Relaxed structures: Mo0.5W0.5S2 on PtSeTe

In the stack, the two sheets are strained by up to about 3% to share a cell.

The stack (Mo14Pt19S56Se19Te19W14), relaxed in r2SCAN+rVV10:
141
Lattice="16.7533 0 0 8.377 14.5081 0 0 0 23.4672" pbc="T T F"
Se 14.549 0.253 7.005
Se 7.935 1.019 7.005
Se 1.322 1.782 7.005
Se 11.463 2.545 7.004
Se 4.849 3.308 7.005
Se 14.99 4.073 7.005
Se 8.377 4.836 7.004
Se 18.517 5.6 7.004
Se 11.904 6.363 7.005
Se 5.291 7.127 7.004
Se 15.431 7.89 7.005
Se 8.817 8.654 7.005
Se 18.958 9.418 7.005
Se 12.345 10.18 7.004
Se 22.485 10.944 7.005
Se 15.871 11.708 7.005
Se 9.259 12.473 7.005
Se 19.398 13.235 7.004
Se 12.787 13.999 7.005
Pt 0 -0.001 8.312
Pt 10.14 0.764 8.309
Pt 3.528 1.527 8.312
Pt 13.666 2.291 8.31
Pt 7.054 3.053 8.311
Pt 17.194 3.819 8.311
Pt 10.582 4.581 8.311
Pt 3.968 5.345 8.309
Pt 14.109 6.109 8.312
Pt 7.494 6.873 8.311
Pt 17.636 7.635 8.31
Pt 11.022 8.4 8.31
Pt 21.162 9.163 8.311
Pt 14.548 9.926 8.311
Pt 7.936 10.69 8.311
Pt 18.076 11.454 8.311
Pt 11.463 12.217 8.309
Pt 21.603 12.981 8.311
Pt 14.99 13.744 8.312
Te 12.343 0.51 9.725
Te 5.731 1.272 9.726
Te 15.871 2.041 9.717
Te 9.257 2.796 9.722
Te 2.649 3.564 9.723
Te 12.787 4.325 9.724
Te 6.167 5.093 9.72
Te 16.313 5.856 9.725
Te 9.703 6.617 9.717
Te 19.839 7.378 9.725
Te 13.224 8.145 9.725
Te 6.615 8.912 9.723
Te 16.751 9.67 9.716
Te 10.142 10.436 9.725
Te 20.283 11.196 9.723
Te 13.665 11.965 9.724
Te 23.803 12.726 9.723
Te 17.199 13.494 9.721
Te 10.583 14.248 9.72
S 10.477 0.516 13.339
S 7.494 1.551 13.342
S 4.496 2.588 13.339
S 12.878 2.587 13.342
S 9.884 3.629 13.346
S 18.257 3.626 13.347
S 15.264 4.658 13.34
S 3.899 5.695 13.338
S 12.278 5.701 13.343
S 17.666 6.735 13.343
S 6.294 7.766 13.347
S 14.67 7.768 13.341
S 11.68 8.805 13.342
S 20.054 8.808 13.342
S 8.682 9.84 13.34
S 14.072 10.875 13.345
S 22.451 10.88 13.34
S 11.083 11.917 13.341
S 19.451 11.917 13.345
S 16.463 12.948 13.349
S 8.091 12.952 13.345
S 13.47 13.987 13.339
S 21.855 13.985 13.343
S 2.106 0.521 13.353
S 15.865 1.546 13.353
S 6.898 4.657 13.351
S 9.278 6.733 13.354
S 17.069 9.844 13.357
Mo 0.305 0.168 14.912
W 8.692 0.171 14.907
Mo 5.69 1.205 14.906
W 14.077 1.206 14.908
W 2.709 2.246 14.909
Mo 11.075 2.242 14.906
W 8.096 3.279 14.909
Mo 16.458 3.277 14.91
Mo 5.092 4.313 14.907
W 13.479 4.316 14.906
Mo 10.477 5.352 14.91
W 18.865 5.353 14.906
W 7.495 6.388 14.912
Mo 15.862 6.386 14.906
Mo 4.492 7.422 14.906
W 12.882 7.426 14.906
Mo 9.877 8.46 14.909
W 18.268 8.461 14.909
W 6.896 9.498 14.906
Mo 15.264 9.495 14.91
W 12.283 10.534 14.906
Mo 20.648 10.533 14.907
Mo 9.281 11.568 14.906
W 17.667 11.571 14.912
Mo 14.663 12.604 14.908
W 23.054 12.606 14.907
W 11.685 13.644 14.907
Mo 20.049 13.642 14.907
S 2.107 0.517 16.471
S 10.479 0.516 16.47
S 7.493 1.551 16.468
S 15.865 1.55 16.473
S 4.497 2.588 16.47
S 12.877 2.588 16.468
S 9.882 3.626 16.472
S 18.261 3.627 16.47
S 6.893 4.66 16.47
S 15.265 4.659 16.47
S 3.898 5.696 16.47
S 12.28 5.698 16.468
S 9.282 6.733 16.474
S 17.664 6.733 16.469
S 6.294 7.771 16.47
S 14.667 7.769 16.471
S 11.682 8.806 16.468
S 20.054 8.805 16.47
S 8.685 9.842 16.47
S 17.066 9.842 16.472
S 14.069 10.879 16.471
S 22.45 10.88 16.468
S 11.082 11.915 16.467
S 19.455 11.914 16.471
S 8.087 12.95 16.472
S 16.467 12.952 16.47
S 13.471 13.987 16.47
S 21.852 13.987 16.469
